Relaxed structures from a DFT study of an O vacancy holding one H in amorphous In-Ga-Zn oxide (In:Ga:Zn = 1:2:1)

They can include metastable forms and reference structures, such as a clean host or a free molecule. Learned potentials proposed many of the starting structures, and made any amorphous part.

A periodic cell (Ga36HIn18O98Zn18, charge +1), relaxed in HSE06:
171
Lattice="12.8074 0 0 0 12.8074 0 0 0 12.8074" pbc="T T T"
O 10.121 0.204 0.128
Ga 12.594 8.339 0.112
O 4.169 8.606 0.14
Ga 4.17 0.012 0.298
O 8.516 2.614 0.347
Ga 1.628 5.497 0.3
Zn 5.858 9.701 0.378
O 11.44 9.787 0.504
Ga 8.394 12.321 0.54
O 2.81 1.516 0.573
O 7 6.638 0.745
O 8.52 10.475 0.703
O 0.286 12.587 0.737
O 5.492 11.603 0.798
O 5.418 1.557 0.943
Ga 11.303 5.435 0.864
In 4.827 6.509 0.922
O 11.529 7.247 1.253
O 1.14 9.233 1.291
Zn 11.678 1.106 1.367
O 0.217 4.999 1.484
O 2.793 6.357 1.547
In 4.091 3.094 1.569
Ga 1.804 0.346 1.715
O 9.749 4.993 1.779
Ga 9.196 3.223 1.939
O 5.318 4.706 1.992
In 12.459 10.765 1.958
Zn 8.3 6.309 2.059
O 6.522 9.13 2.142
O 7.908 0.091 2.19
Ga 8.268 9.571 2.328
O 10.715 2.378 2.53
O 3.449 12.588 2.468
In 2.341 8.056 2.604
O 9.148 7.972 2.695
In 5.881 12.468 2.654
O 11.248 12.349 2.796
O 0.685 1.322 2.861
Ga 10.965 7.833 2.888
O 7.953 2.992 3.242
Zn 0.432 5.588 3.33
O 3.371 9.686 3.322
O 3.223 2.794 3.424
Zn 9.411 12.544 3.386
O 4.683 7.081 3.456
O 11.606 9.433 3.474
O 1.028 11.582 3.452
Ga 5.65 5.424 3.622
O 8.972 10.577 3.769
Ga 2.841 11.384 3.781
Ga 1.474 2.593 3.937
O 7.468 5.761 3.863
In 5.312 9.049 3.871
Ga 11.393 2.954 4.13
O 11.693 6.625 4.104
O 6.157 10.99 4.128
Ga 12.496 12.733 4.133
O 5.799 1.103 4.168
O 0.196 3.861 4.16
O 1.691 6.844 4.31
Ga 7.475 1.735 4.527
Zn 8.349 4.218 4.719
O 8.904 0.682 5.007
O 10.25 4.136 5.012
Zn 3.464 6.289 4.984
Ga 10.705 10.045 4.963
O 11.844 1.408 5.054
In 4.032 1.711 5.142
O 4.737 4.818 5.069
Ga 7.753 10.356 5.205
O 3.636 12.274 5.226
Zn 7.935 6.99 5.276
O 6.944 8.619 5.255
O 1.904 1.815 5.534
O 11.666 11.546 5.528
Ga 10.909 5.747 5.552
O 7.209 3.066 5.86
O 1.473 9.404 5.911
Zn 5.246 11.408 5.907
O 9.631 6.917 6.14
In 0.466 7.536 6.06
O 4.546 9.503 6.073
O 9.295 9.797 6.157
O 11.673 8.935 6.358
In 10.484 0.692 6.526
O 7.034 11.409 6.526
O 12.331 5.723 6.684
Ga 0.113 10.51 6.717
O 1.153 12.064 6.69
O 3.895 7.076 6.754
Ga 0.941 1.076 6.925
O 4.51 2.563 6.946
In 5.658 4.336 6.922
O 6.846 6.14 6.88
Ga 2.957 8.815 6.936
Zn 2.973 11.794 7.046
In 5.915 8.093 7.114
Ga 9.879 8.426 7.249
Zn 7.652 2.371 7.627
O 12.146 1.177 7.748
O 9.602 2.311 7.655
O 1.694 7.584 7.893
O 1.837 4.747 7.957
Ga 7.862 11.951 8.004
O 9.648 12.239 7.958
Zn 3.055 3.251 8.103
O 4.561 12.232 8.148
Ga 3.035 6.18 8.243
O 7.948 8.036 8.234
O 2.953 10.174 8.216
O 2.002 1.615 8.323
Ga 0.083 4.997 8.326
O 7.253 4.083 8.53
Ga 7.949 6.074 8.453
O 4.447 4.905 8.588
O 0.04 10.227 8.632
O 9.737 5.663 8.743
O 7.38 0.808 8.815
Zn 10.122 3.773 8.774
O 5.134 8.722 8.898
O 10.332 8.713 9.001
Zn 9.387 1.033 9.177
Ga 4.712 10.558 9.258
In 3.504 0.736 9.426
O 12.034 3.62 9.414
O 7.179 10.982 9.436
O 12.482 6.284 9.514
Ga 1.668 10.48 9.508
Zn 12.542 1.541 9.553
Ga 11.535 9.895 9.944
In 8.16 9.253 9.976
O 3.078 6.588 10.091
O 2.117 12.118 10.111
O 3.551 2.741 10.223
In 10.61 6.882 10.291
In 1.151 7.443 10.292
Ga 7.567 4.007 10.369
O 7.558 5.874 10.362
Zn 6.636 12.626 10.406
O 10.694 0.924 10.532
O 9.12 3.048 10.457
In 4.455 4.615 10.736
In 4.432 8.139 10.828
O 2.124 9.257 10.816
O 9.945 10.643 10.794
O 12.043 8.456 11.039
H 4.51 11.938 11
O 12.459 11.377 11.067
O 4.715 0.091 11.175
O 0.739 1.34 11.174
Ga 12.046 4.045 11.28
O 6.235 3.334 11.423
O 9.058 7.894 11.445
O 6.559 8.761 11.435
Ga 10.851 12.134 11.46
O 0.981 4.401 11.64
O 5.232 6.307 11.655
Ga 1.104 12.396 11.716
In 2.131 2.709 11.751
O 11.009 5.463 11.843
Ga 7.239 7.03 11.796
Ga 9.869 2.07 11.9
O 7.538 0.446 11.975
O 1.037 7.075 12.348
Zn 9.794 9.405 12.465
O 11.384 2.847 12.552
Ga 6.806 2.052 12.651
O 3.3 4.27 12.739
Zn 2.592 9.784 12.734
O 2.598 11.747 12.779

A periodic cell (Ga36HIn18O98Zn18, charge +1), relaxed in r2SCAN:
171
Lattice="12.8074 0 0 0 12.8074 0 0 0 12.8074" pbc="T T T"
O 4.162 8.568 0.133
Ga 12.564 8.348 0.165
O 10.187 0.166 0.274
Ga 1.583 5.508 0.321
O 3.003 1.373 0.394
O 8.547 2.634 0.403
Zn 5.873 9.649 0.416
O 11.453 9.836 0.523
Ga 8.434 12.296 0.633
O 5.531 11.569 0.709
O 0.348 12.505 0.723
O 6.985 6.734 0.768
O 8.513 10.436 0.803
Ga 11.244 5.452 0.915
In 4.814 6.482 0.878
O 5.588 1.546 1.107
O 11.428 7.286 1.294
O 1.127 9.188 1.361
Zn 11.845 1.152 1.503
In 4.178 3.05 1.474
O 0.169 5.054 1.517
O 2.788 6.309 1.538
Ga 1.932 0.319 1.628
O 9.715 5.003 1.866
Ga 9.18 3.213 2.022
O 5.336 4.73 1.975
In 12.477 10.794 2.017
Zn 8.249 6.31 2.088
O 6.451 9.147 2.232
O 7.914 0.061 2.282
O 0.815 1.567 2.444
Ga 8.201 9.571 2.441
O 3.51 12.595 2.523
O 10.663 2.311 2.622
In 5.798 12.564 2.569
In 2.365 7.997 2.679
O 9.075 7.955 2.873
Ga 10.919 7.838 2.969
O 11.352 12.361 2.966
O 3.217 2.905 3.304
O 7.869 3.031 3.272
Zn 0.353 5.574 3.37
O 3.296 9.706 3.405
O 1.071 11.673 3.446
Zn 9.486 12.58 3.42
O 4.576 7.094 3.548
Ga 5.578 5.438 3.627
O 11.536 9.452 3.554
Ga 1.431 2.653 3.752
O 7.397 5.79 3.882
O 8.907 10.598 3.877
Ga 2.869 11.45 3.851
In 5.217 9.113 3.983
Ga 11.34 2.856 4.231
O 0.099 3.84 4.15
O 11.656 6.634 4.211
O 6.05 11.08 4.175
O 5.818 1.07 4.341
O 1.645 6.771 4.343
Ga 12.527 12.465 4.474
Ga 7.529 1.75 4.577
Zn 8.287 4.27 4.75
O 9.1 0.882 4.968
O 4.692 4.689 5.05
Zn 3.4 6.187 5.032
Ga 10.497 9.982 5.021
In 4.001 2.023 5.077
O 10.188 4.076 5.076
O 11.993 1.345 5.156
Zn 7.941 7.107 5.181
O 6.85 8.66 5.292
Ga 7.608 10.443 5.299
O 3.599 12.44 5.253
O 1.878 2.021 5.429
Ga 10.834 5.683 5.631
O 11.417 11.46 5.68
Zn 5.467 12.276 5.727
O 7.226 3.077 5.919
O 1.307 9.344 5.888
In 0.322 7.481 6.032
O 9.553 6.883 6.17
O 4.409 9.456 6.204
O 0.924 12.126 6.238
O 9.109 9.759 6.278
O 7.248 11.938 6.344
O 11.53 8.883 6.419
In 10.484 0.684 6.632
Ga 0.86 1.175 6.734
O 12.288 5.641 6.733
Ga 0.001 10.465 6.739
O 3.845 6.969 6.764
O 6.86 6.107 6.877
Ga 2.798 8.769 6.917
O 4.542 2.571 6.979
In 5.666 4.342 6.96
Zn 2.8 12.126 6.989
In 5.887 7.978 7.188
Ga 9.778 8.382 7.322
H 6.395 10.01 7.532
O 9.624 2.302 7.748
Zn 7.669 2.371 7.672
O 12.219 1.227 7.809
O 2.311 1.148 7.94
O 1.648 7.549 7.914
O 4.699 12.227 7.949
O 1.827 4.621 8.008
O 2.821 10.363 8
Ga 4.865 10.384 7.987
Ga 7.868 12 8.042
Zn 3.006 3.08 8.089
O 9.68 12.247 8.098
Ga 3.009 6.107 8.269
Ga 0.067 4.938 8.38
O 7.902 7.949 8.355
Ga 7.957 6.004 8.494
O 7.279 4.084 8.602
O 4.498 4.947 8.62
O 0.059 10.255 8.638
O 9.772 5.654 8.745
Zn 10.134 3.768 8.846
O 7.376 0.853 8.878
O 4.796 8.705 8.897
O 10.289 8.738 9.059
Zn 9.339 1.048 9.319
In 3.682 0.599 9.451
O 12.036 3.577 9.5
O 12.46 6.247 9.549
Ga 1.745 10.479 9.483
O 7.254 11.042 9.5
Zn 12.429 1.471 9.646
In 8.185 9.296 10.026
Ga 11.531 9.924 9.973
O 3.449 2.704 10.067
O 3.004 6.483 10.132
O 2.187 12.089 10.15
In 10.585 6.88 10.332
In 1.123 7.446 10.296
O 7.659 5.835 10.445
O 9.153 3.01 10.532
Ga 7.593 3.973 10.453
Zn 6.658 12.6 10.491
O 10.701 0.878 10.636
In 4.453 4.555 10.717
In 4.363 8.079 10.816
O 2.257 9.226 10.762
O 9.949 10.63 10.891
O 12.469 11.361 11.049
O 4.89 0.218 11.073
O 12.06 8.469 11.052
O 0.74 1.296 11.171
Ga 12.04 4.03 11.357
O 6.497 8.772 11.402
O 6.234 3.293 11.473
O 9.044 7.908 11.514
O 5.263 6.282 11.616
Ga 10.881 12.089 11.598
In 2.151 2.664 11.721
O 0.987 4.378 11.71
Ga 1.127 12.344 11.719
Ga 7.225 7.042 11.796
O 10.993 5.462 11.89
O 7.666 0.435 12.025
Ga 9.9 2.025 12.013
O 1.017 7.103 12.374
O 11.412 2.839 12.645
Zn 9.782 9.384 12.556
Ga 6.859 2.01 12.691
O 3.374 4.212 12.669
Ga 4.233 12.645 12.748
Zn 2.552 9.685 12.792
O 2.629 11.624 12.768

A periodic cell (Ga36HIn18O98Zn18, charge +1), relaxed in HSE06:
171
Lattice="12.8074 0 0 0 12.8074 0 0 0 12.8074" pbc="T T T"
O 4.136 8.502 0.092
Ga 12.531 8.405 0.162
O 10.199 0.157 0.255
O 3.056 1.325 0.387
O 8.588 2.605 0.396
Ga 1.422 5.605 0.382
Zn 5.829 9.593 0.431
O 11.476 9.919 0.499
Ga 8.461 12.279 0.631
In 4.752 6.332 0.743
O 6.915 6.689 0.737
O 5.504 11.534 0.719
O 0.381 12.519 0.735
O 8.534 10.426 0.813
Ga 11.147 5.533 0.91
O 5.667 1.554 1.152
O 11.325 7.367 1.248
O 1.122 9.161 1.39
Zn 11.879 1.199 1.493
In 4.242 3.006 1.498
O 2.751 6.271 1.497
Ga 1.953 0.34 1.628
O 0.046 5.156 1.563
O 9.638 5.024 1.832
Ga 9.184 3.217 2.014
O 5.293 4.747 2.012
In 12.487 10.816 2.03
Zn 8.166 6.338 2.098
O 6.446 9.137 2.241
O 7.922 0.026 2.274
O 0.849 1.603 2.422
Ga 8.188 9.582 2.444
O 3.505 12.577 2.521
O 10.682 2.352 2.617
In 5.809 12.557 2.551
In 2.404 7.972 2.685
O 9.043 7.961 2.867
Ga 10.88 7.856 2.965
O 11.355 12.377 2.969
O 3.252 2.865 3.31
O 7.884 3.017 3.268
Zn 0.311 5.593 3.428
O 3.29 9.704 3.407
Zn 9.483 12.579 3.436
O 11.501 9.465 3.537
O 1.06 11.681 3.462
Ga 5.52 5.5 3.636
O 4.494 7.134 3.579
Ga 1.458 2.658 3.751
Ga 2.858 11.442 3.842
O 7.348 5.805 3.897
O 8.893 10.594 3.886
In 5.208 9.123 3.982
O 0.123 3.836 4.15
Ga 11.351 2.876 4.229
O 11.608 6.655 4.208
O 6.05 11.072 4.161
O 5.825 1.051 4.339
O 1.623 6.796 4.35
Ga 12.515 12.473 4.483
Ga 7.522 1.754 4.584
Zn 8.274 4.274 4.724
O 9.086 0.882 4.984
Ga 10.489 9.988 5.018
In 3.988 1.953 5.079
O 10.189 4.1 5.052
O 4.673 4.756 5.071
Zn 3.371 6.225 5.089
O 11.976 1.356 5.152
Zn 7.897 7.089 5.231
O 3.595 12.432 5.245
O 6.816 8.657 5.308
Ga 7.599 10.423 5.302
O 1.874 2.003 5.418
Ga 10.82 5.699 5.64
O 11.417 11.454 5.675
Zn 5.471 12.251 5.713
O 7.229 3.087 5.92
O 1.292 9.361 5.896
In 0.318 7.501 6.05
O 9.529 6.87 6.197
O 4.387 9.471 6.225
O 0.905 12.141 6.242
O 9.104 9.734 6.266
O 11.52 8.878 6.41
O 7.241 11.901 6.353
In 10.494 0.728 6.631
Ga 0.868 1.179 6.741
O 12.28 5.655 6.732
Ga 12.796 10.477 6.733
O 3.848 6.992 6.816
O 4.538 2.591 6.935
In 5.654 4.35 6.94
O 6.839 6.112 6.906
Ga 2.777 8.788 6.935
Zn 2.79 12.117 6.98
In 5.874 7.987 7.218
Ga 9.787 8.38 7.315
H 6.393 9.995 7.549
Zn 7.696 2.4 7.682
O 12.232 1.275 7.812
O 9.647 2.328 7.757
O 2.329 1.147 7.921
O 1.618 7.549 7.876
O 4.692 12.22 7.942
O 1.831 4.631 8.005
O 2.794 10.372 8.015
Ga 4.848 10.385 7.982
Ga 7.894 12.001 8.032
Zn 3.021 3.083 8.082
O 9.7 12.269 8.06
Ga 3.008 6.108 8.29
Ga 0.084 4.968 8.384
O 7.875 7.932 8.38
Ga 7.962 5.997 8.508
O 7.28 4.093 8.624
O 4.487 4.917 8.625
O 0.029 10.273 8.628
O 9.778 5.646 8.764
O 7.411 0.85 8.869
Zn 10.197 3.767 8.879
O 4.79 8.73 8.912
O 10.271 8.73 9.05
Zn 9.375 1.042 9.308
In 3.681 0.576 9.439
O 12.097 3.606 9.546
Ga 1.706 10.51 9.489
O 7.306 11.039 9.491
O 12.464 6.271 9.551
Zn 12.47 1.484 9.661
O 3.48 2.658 10.042
In 8.169 9.276 10.023
Ga 11.51 9.926 9.954
O 2.965 6.548 10.108
O 2.171 12.116 10.133
In 10.582 6.877 10.335
In 1.103 7.487 10.283
O 9.219 2.997 10.539
Ga 7.679 3.965 10.459
O 7.712 5.818 10.473
Zn 6.675 12.595 10.475
O 10.736 0.861 10.63
In 4.593 4.43 10.681
In 4.357 8.055 10.794
O 2.203 9.249 10.751
O 9.964 10.637 10.881
O 12.022 8.485 11.044
O 12.499 11.373 11.037
O 4.891 0.163 11.05
O 0.804 1.335 11.186
O 6.322 3.24 11.44
Ga 12.1 4.013 11.412
O 6.493 8.75 11.398
O 5.27 6.244 11.519
O 9.046 7.913 11.509
Ga 10.912 12.074 11.598
In 2.249 2.669 11.743
Ga 1.14 12.365 11.724
Ga 7.224 7.035 11.788
O 1.044 4.355 11.855
O 11.026 5.448 11.883
O 7.67 0.399 12.032
Ga 9.945 1.994 12.015
O 0.956 7.157 12.361
Zn 9.797 9.395 12.547
O 3.615 4.095 12.605
Ga 6.902 1.979 12.697
O 11.452 2.797 12.651
O 2.62 11.576 12.731
Ga 4.215 12.563 12.706
Zn 2.521 9.638 12.774
